Relaxed surfaces of Sr2PdO3 (Immm)

Miller indices refer to the conventional cell with roughly a = 4.0 Å, b = 3.5 Å, c = 12.8 Å. A slab's termination, or an adsorbate's site, needn't be the most stable one. Unless it was free, the lattice is the bulk crystal's, which may come from another functional.

A (001) slab (6 O, 2 Pd and 4 Sr atoms), relaxed in r2SCAN+rVV10:
12
Lattice="3.5068 0 0 0 3.9884 0 0 0 25.8721" pbc="T T F"
O 0 0 7.702
Sr 1.753 1.994 7.866
Pd 0 0 9.744
O 0 1.994 9.685
Sr 1.753 1.994 11.619
O 0 0 11.802
O 1.753 1.994 14.07
Sr 0 0 14.253
Pd 1.753 1.994 16.128
O 1.753 0 16.187
Sr 0 0 18.006
O 1.753 1.994 18.17
